Relaxed crystal structures

Ti2CuZn (Fm-3m), relaxed in r2SCAN:
{"group": "Fm-3m", "cell": {"a": 6.208}, "sites": [["Ti", "8c", 0.25, 0.25, 0.25], ["Cu", "4a", 0, 0, 0], ["Zn", "4b", 0.5, 0.5, 0.5]]}

TiTcRuZn (F-43m), relaxed in r2SCAN:
{"group": "F-43m", "cell": {"a": 6.08}, "sites": [["Ti", "4a", 0, 0, 0], ["Zn", "4b", 0.5, 0.5, 0.5], ["Tc", "4c", 0.25, 0.25, 0.25], ["Ru", "4d", 0.75, 0.75, 0.75]]}

Ti3Pd5 (P4/mmm), relaxed in r2SCAN:
{"group": "P4/mmm", "cell": {"a": 3.278, "c": 11.445}, "sites": [["Ti", "1a", 0, 0, 0], ["Pd", "2h", 0.5, 0.5, 0.1195], ["Pd", "2g", 0, 0, 0.2576], ["Ti", "2h", 0.5, 0.5, 0.3622], ["Pd", "1b", 0, 0, 0.5]]}

Ti2Nb2V3Zn5 (P-6m2), relaxed in r2SCAN:
{"group": "P-6m2", "cell": {"a": 4.96, "c": 8.384}, "sites": [["Nb", "2h", "1/3", "2/3", 0.1824], ["Ti", "2i", "2/3", "1/3", 0.3006], ["V", "3j", 0.8283, 0.1717, 0], ["Zn", "3k", 0.1708, 0.8292, 0.5], ["Zn", "2g", 0, 0, 0.2545]]}

Ti2Nb2V3Zn5 (P-6m2), relaxed in PBEsol:
{"group": "P-6m2", "cell": {"a": 4.913, "c": 8.322}, "sites": [["Nb", "2h", "1/3", "2/3", 0.1815], ["Ti", "2i", "2/3", "1/3", 0.302], ["V", "3j", 0.8282, 0.1718, 0], ["Zn", "3k", 0.1707, 0.8293, 0.5], ["Zn", "2g", 0, 0, 0.2543]]}

Ti2V7Ag3Cd4 (P4/mmm), relaxed in PBEsol:
{"group": "P4/mmm", "cell": {"a": 2.986, "c": 28.238}, "sites": [["V", "1a", 0, 0, 0], ["V", "2h", 0.5, 0.5, 0.0515], ["V", "2g", 0, 0, 0.1047], ["V", "2h", 0.5, 0.5, 0.1539], ["Ti", "2g", 0, 0, 0.2109], ["Cd", "2h", 0.5, 0.5, 0.2863], ["Ag", "2g", 0, 0, 0.3572], ["Cd", "2h", 0.5, 0.5, 0.4285], ["Ag", "1b", 0, 0, 0.5]]}

Ti2Nb7Ag3Cd4 (P4/mmm), relaxed in r2SCAN:
{"group": "P4/mmm", "cell": {"a": 3.316, "c": 26.628}, "sites": [["Nb", "1a", 0, 0, 0], ["Nb", "2h", 0.5, 0.5, 0.0612], ["Nb", "2g", 0, 0, 0.1247], ["Nb", "2h", 0.5, 0.5, 0.1847], ["Ti", "2g", 0, 0, 0.241], ["Cd", "2h", 0.5, 0.5, 0.3085], ["Ag", "2g", 0, 0, 0.3711], ["Cd", "2h", 0.5, 0.5, 0.4358], ["Ag", "1b", 0, 0, 0.5]]}
